Relaxed point defects in PtB (R-3m)

Each is one defect in a periodic cell, named by the atoms that it adds and removes. Nearby atoms may have rearranged, and its site needn't be the most stable one. Unless it was free, the lattice is the bulk crystal's, which may come from another functional.

Re in place of one Pt atom (B36Pt35Re), relaxed in r2SCAN:
72
Lattice="7.6975 0.8888 5.6706 3.079 7.1106 -5.6706 0 8.8883 5.6706" pbc="T T T"
Pt 4.581 7.98 -4.038
Pt 1.603 4.517 -1.666
Re 3.07 7.115 -1.736
Pt 6.069 7.125 -1.656
Pt 4.594 9.685 -1.65
Pt 3.078 12.41 -1.643
B 3.079 3.561 -0.48
B 7.655 6.208 -0.518
B 6.162 8.886 -0.472
B 4.601 11.503 -0.479
B 3.063 14.21 -0.527
B 1.602 6.264 -0.417
B 4.547 6.263 -0.415
B 3.079 8.81 -0.412
B 3.079 7.113 0.407
B 1.537 4.465 0.493
B 4.617 4.471 0.499
B 6.152 7.096 0.499
B 9.227 7.104 0.454
B 4.617 9.768 0.515
B 7.718 9.778 0.486
B 3.08 12.433 0.49
B 6.165 12.434 0.508
Pt 3.075 3.559 1.646
Pt 7.709 6.222 1.632
Pt 9.279 8.868 1.622
Pt 7.718 11.551 1.649
Pt 3.076 14.246 1.617
Pt 6.146 14.228 1.629
Pt 6.142 3.563 1.655
Pt 1.548 6.228 1.695
Pt 4.614 6.24 1.7
Pt 3.08 8.881 1.697
Pt 6.185 8.883 1.653
Pt 4.621 11.553 1.657
Pt 4.596 2.671 4.02
Pt 7.712 2.711 4.005
Pt 3.049 5.299 4.043
Pt 6.162 5.344 4.033
Pt 1.541 7.998 4.01
Pt 4.664 7.99 4.039
Pt 7.778 8.03 4.009
Pt 9.26 10.574 4.015
Pt 3.091 10.684 4.03
Pt 6.153 10.706 4.04
Pt 7.719 13.293 4.027
Pt 4.563 13.402 4.01
B 6.16 1.791 5.146
B 4.62 4.445 5.181
B 7.728 4.484 5.164
B 3.088 7.102 5.154
B 6.208 7.12 5.191
B 1.543 9.783 5.162
B 4.622 9.78 5.182
B 7.681 9.79 5.19
B 9.25 12.394 5.179
B 6.129 12.483 5.182
B 7.704 2.683 6.123
B 1.542 7.996 6.124
B 6.175 5.34 6.163
B 4.627 7.997 6.17
B 7.706 7.987 6.169
B 3.065 10.664 6.163
B 6.141 10.675 6.18
B 9.248 10.66 6.178
B 7.685 13.327 6.16
Pt 7.709 4.434 7.311
Pt 6.16 7.108 7.333
Pt 4.599 9.779 7.321
Pt 7.689 9.772 7.316
Pt 9.227 12.446 7.315
Pt 6.112 8.884 9.68
